Relaxed structures from a DFT study of As on Si's site next to Te on Si's site in Si (Fd-3m)

They can include metastable forms, forms that only their symmetry keeps from distorting, and reference structures, such as a clean host or a free molecule. Many lattices were held, and may come from another functional. Learned potentials proposed many of the starting structures, and made any amorphous part.

A supercell with the defect (1 As, 214 Si and 1 Te atoms, charge +1), relaxed in r2SCAN:
216
Lattice="16.3327 0 0 0 0 16.3327 0 -16.3327 0" pbc="T T T"
Si 11.561 -15.668 0.684
Si 6.133 -15.65 0.683
Si 3.418 -12.921 0.692
Si 8.843 -12.922 0.677
Si 14.309 -12.925 0.687
Si 0.683 -10.207 0.683
Si 6.126 -10.207 0.681
Si 11.561 -10.204 0.679
Si 3.408 -7.494 0.682
Si 8.846 -7.488 0.682
Si 14.289 -7.494 0.685
Si 0.687 -4.793 0.688
Si 6.133 -4.77 0.682
Si 11.56 -4.778 0.692
Si 3.433 -2.049 0.688
Si 8.845 -2.044 0.683
Si 0.819 -15.579 0.815
Si 14.218 -2.172 0.811
Si 4.774 -14.292 2.046
Si 10.207 -14.285 2.038
Si 2.045 -11.566 2.043
Si 7.485 -11.57 2.043
Si 12.925 -11.569 2.039
Si 4.768 -8.851 2.045
Si 15.653 -8.85 2.044
Si 10.209 -8.845 2.044
Si 7.491 -6.129 2.045
Si 12.931 -6.134 2.046
Si 10.205 -3.405 2.044
Si 7.489 -0.681 2.044
Si 15.65 -14.28 2.071
Si 2.052 -6.14 2.052
Si 15.687 -3.452 2.091
Si 4.78 -3.413 2.053
Si 2.094 -0.717 2.093
Si 12.918 -0.674 2.069
Si 14.295 -15.657 3.42
Si 3.426 -15.647 3.426
Si 8.847 -15.649 3.402
Si 0.692 -12.921 3.418
Si 6.127 -12.927 3.407
Si 11.568 -12.93 3.401
Si 3.406 -10.208 3.407
Si 8.845 -10.207 3.4
Si 14.288 -10.209 3.402
Si 0.682 -7.494 3.409
Si 6.127 -7.488 3.405
Si 11.565 -7.489 3.407
Si 3.408 -4.769 3.408
Si 8.847 -4.768 3.407
Si 14.285 -4.786 3.426
Si 11.559 -2.053 3.418
Si 0.687 -2.049 3.432
Si 6.133 -2.043 3.409
Si 2.047 -14.292 4.772
Si 7.487 -14.288 4.764
Si 12.927 -14.287 4.767
Si 4.766 -11.569 4.766
Si 10.205 -11.566 4.759
Si 15.649 -11.565 4.767
Si 2.045 -8.851 4.768
Si 7.487 -8.848 4.765
Si 12.929 -8.848 4.764
Si 4.768 -6.129 4.768
Si 10.209 -6.127 4.766
Si 15.657 -6.134 4.773
Si 2.052 -3.413 4.779
Si 7.491 -3.406 4.768
Si 12.931 -3.407 4.773
Si 4.774 -0.685 4.773
Si 10.204 -0.676 4.767
Si 15.655 -0.683 4.78
Si 0.684 -15.65 6.132
Si 11.566 -15.652 6.127
Si 6.121 -15.649 6.122
Si 3.407 -12.927 6.127
Si 8.846 -12.926 6.122
Si 14.29 -12.928 6.126
Si 0.68 -10.207 6.126
Si 6.126 -10.208 6.126
Si 11.564 -10.208 6.121
Si 3.404 -7.489 6.128
Si 8.846 -7.488 6.127
Si 14.287 -7.483 6.122
Si 0.682 -4.77 6.133
Si 6.127 -4.766 6.128
Si 11.565 -4.768 6.128
Si 3.408 -2.043 6.133
Si 8.846 -2.043 6.127
Si 14.289 -2.046 6.133
Si 4.764 -14.288 7.487
Si 10.204 -14.286 7.48
Si 15.652 -14.288 7.486
Si 2.044 -11.569 7.483
Si 7.487 -11.567 7.486
Si 12.925 -11.564 7.48
Si 4.766 -8.848 7.487
Si 10.207 -8.847 7.486
Si 15.653 -8.833 7.472
Si 2.045 -6.128 7.49
Si 7.487 -6.126 7.487
Si 12.929 -6.125 7.487
Si 4.768 -3.406 7.49
Si 10.209 -3.405 7.485
Si 15.653 -3.405 7.489
Si 2.045 -0.681 7.489
Si 7.472 -0.68 7.471
Si 12.927 -0.681 7.486
Si 3.4 -15.649 8.848
Si 8.816 -15.644 8.816
Si 14.283 -15.645 8.841
Si 0.677 -12.922 8.842
Si 6.121 -12.926 8.847
Si 11.567 -12.93 8.842
Si 3.4 -10.206 8.845
Si 8.848 -10.209 8.848
Si 14.282 -10.178 8.817
Si 0.68 -7.487 8.847
Si 6.126 -7.487 8.847
Si 11.564 -7.482 8.847
Si 3.406 -4.767 8.847
Si 8.845 -4.761 8.846
Si 14.288 -4.763 8.848
Si 0.683 -2.044 8.846
Si 6.126 -2.042 8.846
Si 11.561 -2.04 8.843
Si 2.038 -14.285 10.208
Si 7.482 -14.285 10.203
Si 12.928 -14.287 10.203
Si 4.759 -11.566 10.205
Si 10.209 -11.569 10.208
Si 15.652 -11.519 10.158
Si 2.044 -8.844 10.208
Si 7.487 -8.847 10.206
Si 12.925 -8.841 10.203
Si 4.766 -6.126 10.208
Si 10.205 -6.12 10.205
Si 15.649 -6.128 10.204
Si 2.045 -3.404 10.205
Si 7.485 -3.404 10.209
Si 12.925 -3.4 10.208
Si 4.768 -0.676 10.203
Si 10.159 -0.679 10.155
Si 15.649 -0.678 10.194
Si 11.512 -15.659 11.509
Si 14.3 -12.87 11.509
Si 0.682 -15.67 11.564
Si 6.127 -15.651 11.566
Si 3.401 -12.93 11.569
Si 8.842 -12.93 11.569
Si 0.677 -10.203 11.561
Si 6.121 -10.207 11.565
Si 11.567 -10.203 11.569
Si 3.407 -7.488 11.566
Si 8.846 -7.483 11.565
Si 14.29 -7.487 11.567
Si 0.692 -4.778 11.561
Si 6.127 -4.768 11.566
Si 11.568 -4.762 11.569
Si 3.418 -2.053 11.56
Si 8.843 -2.038 11.561
Si 14.309 -2.048 11.564
Si 15.702 -14.201 12.839
Si 12.838 -0.735 12.837
Si 4.769 -14.286 12.925
Si 10.207 -14.287 12.926
Si 2.037 -11.569 12.924
Si 7.482 -11.564 12.924
Si 12.928 -11.564 12.926
Si 4.764 -8.848 12.927
Si 10.204 -8.841 12.925
Si 15.652 -8.847 12.927
Si 2.047 -6.133 12.931
Si 7.487 -6.125 12.927
Si 12.927 -6.128 12.926
Si 4.774 -3.407 12.931
Si 10.207 -3.4 12.924
Si 15.65 -3.432 12.919
Si 2.071 -0.674 12.917
Si 7.488 -0.679 12.926
As 13.645 -15.014 13.653
Si 0.818 -2.176 14.218
Si 3.421 -15.655 14.294
Si 8.841 -15.643 14.282
Si 0.682 -12.926 14.309
Si 6.127 -12.927 14.29
Si 11.512 -12.87 14.298
Si 3.4 -10.21 14.288
Si 8.816 -10.177 14.283
Si 14.283 -10.202 14.284
Si 0.684 -7.494 14.289
Si 6.12 -7.483 14.288
Si 11.566 -7.488 14.291
Si 3.426 -4.786 14.286
Si 8.847 -4.763 14.288
Si 14.295 -4.781 14.296
Si 6.133 -2.044 14.289
Si 11.561 -2.045 14.307
Si 2.072 -14.278 15.646
Si 4.768 -11.564 15.648
Si 15.649 -11.555 15.65
Si 10.204 -6.128 15.648
Si 12.918 -3.43 15.646
Si 10.193 -0.677 15.649
Te 15.604 -0.623 15.596
Si 7.488 -14.287 15.651
Si 12.838 -14.197 15.707
Si 10.158 -11.516 15.651
Si 2.045 -8.85 15.652
Si 7.471 -8.832 15.652
Si 12.927 -8.847 15.652
Si 4.773 -6.134 15.657
Si 15.655 -6.141 15.655
Si 2.094 -3.454 15.689
Si 7.489 -3.405 15.652
Si 4.78 -0.682 15.654
